Relaxed surfaces of Nd2Mo4O15 (P-1)

Miller indices refer to the conventional cell with roughly a = 9.5 Å, b = 11.0 Å, c = 11.6 Å, alpha = 104.1°, beta = 109.8°, gamma = 108.9°. A slab's termination, or an adsorbate's site, needn't be the most stable one. Unless it was free, the lattice is the bulk crystal's, which may come from another functional.

A (1-10) slab with CO added as an adsorbate (1 C, 24 Mo, 12 Nd and 91 O atoms), relaxed in r2SCAN with the first 63 atoms held:
128
Lattice="11.6048 0 0 -5.6607 10.4743 0 0 0 32.35" pbc="T T F"
O 2.104 7.842 6.657
Nd 0.786 5.84 6.974
O 8.008 0.277 7.072
O 2.761 4.7 7.168
O -1.467 6.285 7.334
O 0.036 3.725 7.642
O 5.272 3.375 7.727
Mo 2.819 9.14 7.657
O 7.941 4.454 7.768
O 4.574 9.027 7.811
Nd 7.244 2.21 8.241
Mo 3.725 3.864 8.421
Mo -2.779 5.815 8.462
O 0.392 0.989 8.571
O 5.448 0.688 8.749
O -3.864 7.19 8.666
O 9.499 2.246 8.873
Mo -0.366 2.534 8.911
O 2.898 2.473 8.954
O -2.85 9.971 9.012
O 0.969 6.466 9.098
O 2.112 8.953 9.252
Nd 6.528 9.196 9.339
O -0.572 8.552 9.849
Mo -1.293 10.221 9.755
O 3.964 4.922 9.87
O -2.121 5.272 10.005
O 5.205 7.329 10.103
O 6.892 2.622 10.512
O 0.02 3.203 10.508
Mo 0.977 7.518 10.513
O 11.007 0.008 10.987
O 2.674 7.031 11.078
Mo 4.412 6.337 11.259
O 4.219 0.428 11.364
O 5.973 5.085 11.64
O 0.062 6.588 11.618
O -4.127 8.565 11.562
O 1.133 9.163 11.721
Mo 6.621 3.46 12.027
Nd -1.124 4.566 12.197
Mo -0.178 0.676 12.556
O 3.352 4.878 12.556
O 1.55 0.973 12.657
O -2.525 6.428 12.675
O 4.737 7.176 12.732
O -1.047 2.21 12.889
O 8.177 3.642 12.865
O 5.464 2.576 12.987
Mo -3.431 7.879 13.031
O 8.079 0.744 13.22
Mo 1.542 9.71 13.372
Nd 3.686 1.042 13.641
O 0.833 5.082 13.679
O -2.356 9.088 13.811
O 5.288 10.012 13.81
Mo 2.559 4.743 14.11
O 2.525 8.492 14.147
O 6.95 7.468 14.227
O 0.038 10.02 14.258
O 2.775 3.058 14.539
O -1.403 4.385 14.716
Nd 9.06 2.253 14.845
Nd 4.758 7.933 15.009
O 3.621 5.805 15.134
O -0.553 7.139 15.301
O 2.184 0.172 15.597
O -0.298 1.709 15.649
O 6.878 2.749 15.626
Mo -0.336 5.453 15.723
O 8.512 0.188 16.04
O 4.585 1.117 16.046
O 1.388 5.108 16.168
Nd -1.484 9.15 16.21
Mo 0.658 0.487 16.448
O 5.714 9.462 16.606
Mo 5.655 2.335 16.819
O -3.251 7.614 16.86
O 5.632 6.571 17.028
O 3.244 7.989 16.962
O 9.142 2.965 17.142
O 4.745 3.783 17.172
O 0.65 9.227 17.198
O -1.125 5.318 17.279
Mo 2.376 9.525 17.296
Nd 3.336 5.633 17.654
Mo 7.218 6.711 17.833
O 1.012 1.043 18.104
O 7.868 5.08 18.136
O 2.204 3.56 18.225
O 6.361 1.664 18.292
O -2.033 9.734 18.49
Mo 9.492 3.851 18.58
O -0.407 3.215 18.833
O 2.788 10.195 18.868
Mo 1.34 2.611 19.355
O 2.171 7.012 19.351
O 7.016 7.51 19.385
O 8.648 2.948 19.782
O 2.792 1.509 19.941
O 4.309 4.966 19.863
O -1.765 5.414 19.911
Mo -2.099 10.302 20.148
Nd 7.295 1.079 20.496
O 0.099 1.254 20.606
O -1.128 8.133 20.574
O 1.352 3.682 20.753
O 4.367 8.174 20.797
O 5.078 0.315 20.87
Mo 2.649 7.763 20.885
O 6.074 3.097 21.222
Mo -1.578 6.593 21.241
O -3.303 9.581 21.21
O 1.767 9.234 21.255
Mo 4.962 4.449 21.418
Nd 6.526 8.068 21.617
O 9.223 1.216 22.029
O 5.8 5.845 22.113
O -3.091 6.838 22.093
Mo 10.98 1.137 22.198
O 2.418 6.584 22.199
O -0.373 5.965 22.4
O 3.647 3.957 22.534
Nd 1.406 4.54 22.799
O 5.788 10.019 22.841
O 0.049 2.502 23.142
C 1.981 3.207 25.281
O 2.207 2.453 26.08

A (1-10) slab with CO added as an adsorbate (1 C, 24 Mo, 12 Nd and 91 O atoms), relaxed in r2SCAN with the first 63 atoms held:
128
Lattice="11.6048 0 0 -5.6607 10.4743 0 0 0 32.35" pbc="T T F"
O 2.104 7.842 6.657
Nd 0.786 5.84 6.974
O 8.008 0.277 7.072
O 2.761 4.7 7.168
O -1.467 6.285 7.334
O 0.036 3.725 7.642
O 5.272 3.375 7.727
Mo 2.819 9.14 7.657
O 7.941 4.454 7.768
O 4.574 9.027 7.811
Nd 7.244 2.21 8.241
Mo 3.725 3.864 8.421
Mo -2.779 5.815 8.462
O 0.392 0.989 8.571
O 5.448 0.688 8.749
O -3.864 7.19 8.666
O 9.499 2.246 8.873
Mo -0.366 2.534 8.911
O 2.898 2.473 8.954
O -2.85 9.971 9.012
O 0.969 6.466 9.098
O 2.112 8.953 9.252
Nd 6.528 9.196 9.339
O -0.572 8.552 9.849
Mo -1.293 10.221 9.755
O 3.964 4.922 9.87
O -2.121 5.272 10.005
O 5.205 7.329 10.103
O 6.892 2.622 10.512
O 0.02 3.203 10.508
Mo 0.977 7.518 10.513
O 11.007 0.008 10.987
O 2.674 7.031 11.078
Mo 4.412 6.337 11.259
O 4.219 0.428 11.364
O 5.973 5.085 11.64
O 0.062 6.588 11.618
O -4.127 8.565 11.562
O 1.133 9.163 11.721
Mo 6.621 3.46 12.027
Nd -1.124 4.566 12.197
Mo -0.178 0.676 12.556
O 3.352 4.878 12.556
O 1.55 0.973 12.657
O -2.525 6.428 12.675
O 4.737 7.176 12.732
O -1.047 2.21 12.889
O 8.177 3.642 12.865
O 5.464 2.576 12.987
Mo -3.431 7.879 13.031
O 8.079 0.744 13.22
Mo 1.542 9.71 13.372
Nd 3.686 1.042 13.641
O 0.833 5.082 13.679
O -2.356 9.088 13.811
O 5.288 10.012 13.81
Mo 2.559 4.743 14.11
O 2.525 8.492 14.147
O 6.95 7.468 14.227
O 0.038 10.02 14.258
O 2.775 3.058 14.539
O -1.403 4.385 14.716
Nd 9.06 2.253 14.845
Nd 4.758 7.941 15.005
O 3.616 5.809 15.133
O -0.564 7.134 15.313
O 2.175 0.171 15.595
O 6.867 2.724 15.625
O -0.311 1.703 15.701
Mo -0.347 5.449 15.74
O 8.529 0.182 16.041
O 4.569 1.104 16.038
O 1.379 5.11 16.171
Nd -1.476 9.151 16.211
Mo 0.669 0.484 16.479
O 5.734 9.452 16.631
Mo 5.642 2.314 16.819
O -3.252 7.616 16.865
O 5.641 6.55 16.984
O 3.26 7.984 16.96
O 9.084 3.012 17.119
O 4.734 3.763 17.171
O 0.662 9.22 17.19
O -1.139 5.313 17.295
Mo 2.389 9.517 17.294
Nd 3.335 5.628 17.649
Mo 7.197 6.728 17.822
O 1.075 1.031 18.13
O 2.153 3.607 18.237
O 7.847 5.104 18.205
O 6.335 1.629 18.291
O -2.002 9.757 18.495
Mo 9.412 3.851 18.591
O -0.46 3.163 18.781
O 2.805 10.184 18.865
Mo 1.243 2.677 19.347
O 2.182 6.993 19.333
O 6.927 7.562 19.341
O 8.61 2.866 19.748
O 4.337 4.933 19.837
O 2.786 1.632 19.997
O -1.754 5.273 19.981
Mo -2.154 10.438 20.103
Nd 7.284 1.002 20.508
O 0.099 1.24 20.605
O 5.06 0.228 20.85
O 1.252 3.722 20.759
O -0.731 7.747 20.879
Mo 2.575 7.664 20.927
O 4.314 7.963 20.958
O -3.243 9.506 21.11
O 6.08 3.019 21.186
O 1.808 9.203 21.275
Mo 4.981 4.383 21.384
Mo -1.528 6.34 21.421
Nd 6.562 7.987 21.606
O 9.234 1.164 22.037
O 5.837 5.751 22.108
O -3.083 6.805 22.118
Mo 10.989 1.054 22.196
O 2.187 6.471 22.197
O 3.664 3.896 22.497
O -0.55 5.526 22.678
O 5.798 9.917 22.784
Nd 1.403 4.364 22.909
O 0.09 2.353 23.2
C 3.186 5.554 24.84
O 4.088 6.102 25.223

A (1-10) slab (24 Mo, 12 Nd and 90 O atoms), relaxed in r2SCAN with the first 63 atoms held:
126
Lattice="11.6048 0 0 -5.6607 10.4743 0 0 0 32.35" pbc="T T F"
O 2.104 7.842 6.657
Nd 0.786 5.84 6.974
O 8.008 0.277 7.072
O 2.761 4.7 7.168
O -1.467 6.285 7.334
O 0.036 3.725 7.642
O 5.272 3.375 7.727
Mo 2.819 9.14 7.657
O 7.941 4.454 7.768
O 4.574 9.027 7.811
Nd 7.244 2.21 8.241
Mo 3.725 3.864 8.421
Mo -2.779 5.815 8.462
O 0.392 0.989 8.571
O 5.448 0.688 8.749
O -3.864 7.19 8.666
O 9.499 2.246 8.873
Mo -0.366 2.534 8.911
O 2.898 2.473 8.954
O -2.85 9.971 9.012
O 0.969 6.466 9.098
O 2.112 8.953 9.252
Nd 6.528 9.196 9.339
O -0.572 8.552 9.849
Mo -1.293 10.221 9.755
O 3.964 4.922 9.87
O -2.121 5.272 10.005
O 5.205 7.329 10.103
O 6.892 2.622 10.512
O 0.02 3.203 10.508
Mo 0.977 7.518 10.513
O 11.007 0.008 10.987
O 2.674 7.031 11.078
Mo 4.412 6.337 11.259
O 4.219 0.428 11.364
O 5.973 5.085 11.64
O 0.062 6.588 11.618
O -4.127 8.565 11.562
O 1.133 9.163 11.721
Mo 6.621 3.46 12.027
Nd -1.124 4.566 12.197
Mo -0.178 0.676 12.556
O 3.352 4.878 12.556
O 1.55 0.973 12.657
O -2.525 6.428 12.675
O 4.737 7.176 12.732
O -1.047 2.21 12.889
O 8.177 3.642 12.865
O 5.464 2.576 12.987
Mo -3.431 7.879 13.031
O 8.079 0.744 13.22
Mo 1.542 9.71 13.372
Nd 3.686 1.042 13.641
O 0.833 5.082 13.679
O -2.356 9.088 13.811
O 5.288 10.012 13.81
Mo 2.559 4.743 14.11
O 2.525 8.492 14.147
O 6.95 7.468 14.227
O 0.038 10.02 14.258
O 2.775 3.058 14.539
O -1.403 4.385 14.716
Nd 9.06 2.253 14.845
Nd 4.757 7.939 15.005
O 3.616 5.808 15.134
O -0.561 7.134 15.313
O 2.172 0.171 15.59
O 6.865 2.72 15.623
O -0.311 1.706 15.703
Mo -0.346 5.449 15.739
O 8.535 0.18 16.04
O 4.566 1.102 16.039
O 1.38 5.11 16.171
Nd -1.473 9.15 16.211
Mo 0.668 0.484 16.476
O 5.732 9.453 16.629
Mo 5.641 2.312 16.818
O -3.252 7.618 16.861
O 5.641 6.549 16.986
O 3.259 7.983 16.961
O 9.077 3.017 17.118
O 4.734 3.762 17.173
O 0.664 9.225 17.192
O -1.137 5.313 17.294
Mo 2.393 9.518 17.295
Nd 3.337 5.626 17.652
Mo 7.197 6.735 17.823
O 1.081 1.028 18.128
O 2.15 3.605 18.235
O 7.85 5.112 18.213
O 6.337 1.627 18.289
O -2.004 9.758 18.492
Mo 9.409 3.856 18.59
O -0.46 3.156 18.771
O 2.812 10.187 18.863
Mo 1.238 2.67 19.339
O 2.189 6.992 19.339
O 6.927 7.576 19.337
O 8.612 2.868 19.748
O 4.329 4.92 19.846
O 2.785 1.636 19.998
O -1.743 5.269 19.981
Mo -2.153 10.442 20.1
Nd 7.289 1.001 20.511
O 0.1 1.238 20.598
O 5.064 0.225 20.842
O 1.241 3.722 20.754
O -0.707 7.737 20.879
Mo 2.581 7.662 20.933
O 4.321 7.957 20.964
O -3.235 9.506 21.109
O 6.075 3.007 21.187
O 1.818 9.204 21.278
Mo 4.988 4.38 21.39
Mo -1.514 6.337 21.422
Nd 6.569 7.987 21.608
O 9.241 1.17 22.037
O 5.869 5.745 22.083
O -3.066 6.812 22.116
Mo 10.995 1.057 22.193
O 2.187 6.471 22.202
O 3.676 3.909 22.519
O -0.539 5.517 22.678
O 5.806 9.92 22.782
Nd 1.422 4.359 22.875
O 0.106 2.357 23.191

A (1-10) slab (24 Mo, 12 Nd and 90 O atoms), relaxed in HSE06+D4 with the first 63 atoms held:
126
Lattice="11.6048 0 0 -5.6607 10.4743 0 0 0 32.35" pbc="T T F"
O 2.104 7.842 6.657
Nd 0.786 5.84 6.974
O 8.008 0.277 7.072
O 2.761 4.7 7.168
O -1.467 6.285 7.334
O 0.036 3.725 7.642
O 5.272 3.375 7.727
Mo 2.819 9.14 7.657
O 7.941 4.454 7.768
O 4.574 9.027 7.811
Nd 7.244 2.21 8.241
Mo 3.725 3.864 8.421
Mo -2.779 5.815 8.462
O 0.392 0.989 8.571
O 5.448 0.688 8.749
O -3.864 7.19 8.666
O 9.499 2.246 8.873
Mo -0.366 2.534 8.911
O 2.898 2.473 8.954
O -2.85 9.971 9.012
O 0.969 6.466 9.098
O 2.112 8.953 9.252
Nd 6.528 9.196 9.339
O -0.572 8.552 9.849
Mo -1.293 10.221 9.755
O 3.964 4.922 9.87
O -2.121 5.272 10.005
O 5.205 7.329 10.103
O 6.892 2.622 10.512
O 0.02 3.203 10.508
Mo 0.977 7.518 10.513
O 11.007 0.008 10.987
O 2.674 7.031 11.078
Mo 4.412 6.337 11.259
O 4.219 0.428 11.364
O 5.973 5.085 11.64
O 0.062 6.588 11.618
O -4.127 8.565 11.562
O 1.133 9.163 11.721
Mo 6.621 3.46 12.027
Nd -1.124 4.566 12.197
Mo -0.178 0.676 12.556
O 3.352 4.878 12.556
O 1.55 0.973 12.657
O -2.525 6.428 12.675
O 4.737 7.176 12.732
O -1.047 2.21 12.889
O 8.177 3.642 12.865
O 5.464 2.576 12.987
Mo -3.431 7.879 13.031
O 8.079 0.744 13.22
Mo 1.542 9.71 13.372
Nd 3.686 1.042 13.641
O 0.833 5.082 13.679
O -2.356 9.088 13.811
O 5.288 10.012 13.81
Mo 2.559 4.743 14.11
O 2.525 8.492 14.147
O 6.95 7.468 14.227
O 0.038 10.02 14.258
O 2.775 3.058 14.539
O -1.403 4.385 14.716
Nd 9.06 2.253 14.845
Nd 4.764 7.938 14.989
O 3.611 5.804 15.112
O -0.565 7.117 15.304
O 2.17 0.178 15.573
O 6.868 2.705 15.623
O -0.31 1.684 15.67
Mo -0.337 5.445 15.714
O 8.536 0.175 16.02
O 4.573 1.104 16.016
O 1.384 5.123 16.137
Nd -1.459 9.145 16.183
Mo 0.669 0.479 16.436
O 5.75 9.457 16.593
Mo 5.632 2.314 16.788
O -3.242 7.611 16.832
O 5.669 6.541 16.941
O 3.278 7.988 16.936
O 9.095 3.027 17.089
O 4.732 3.757 17.115
O 0.689 9.208 17.14
O -1.11 5.302 17.259
Mo 2.4 9.508 17.251
Nd 3.346 5.62 17.611
Mo 7.215 6.719 17.768
O 1.067 1.04 18.072
O 2.142 3.596 18.159
O 7.873 5.112 18.153
O 6.305 1.647 18.259
O -1.991 9.777 18.434
Mo 9.417 3.855 18.548
O -0.457 3.168 18.726
O 2.795 10.193 18.802
Mo 1.237 2.677 19.254
O 2.226 6.982 19.303
O 6.937 7.55 19.269
O 8.617 2.873 19.682
O 4.371 4.903 19.767
O 2.782 1.639 19.907
O -1.75 5.263 19.921
Mo -2.152 10.464 20.023
Nd 7.286 1.004 20.445
O 0.105 1.255 20.514
O 1.272 3.715 20.657
O 5.053 0.237 20.764
O -0.686 7.701 20.783
Mo 2.599 7.669 20.879
O 4.325 7.956 20.921
O -3.227 9.522 21.008
O 6.089 3.012 21.127
O 1.834 9.201 21.193
Mo 5.017 4.383 21.306
Mo -1.504 6.335 21.341
Nd 6.588 7.99 21.52
O 9.271 1.173 21.943
O 5.895 5.743 21.976
O -3.038 6.834 22.027
Mo 11.013 1.066 22.096
O 2.192 6.49 22.138
O 3.699 3.942 22.419
O -0.53 5.51 22.576
O 5.828 9.938 22.665
Nd 1.44 4.368 22.763
O 0.122 2.359 23.081
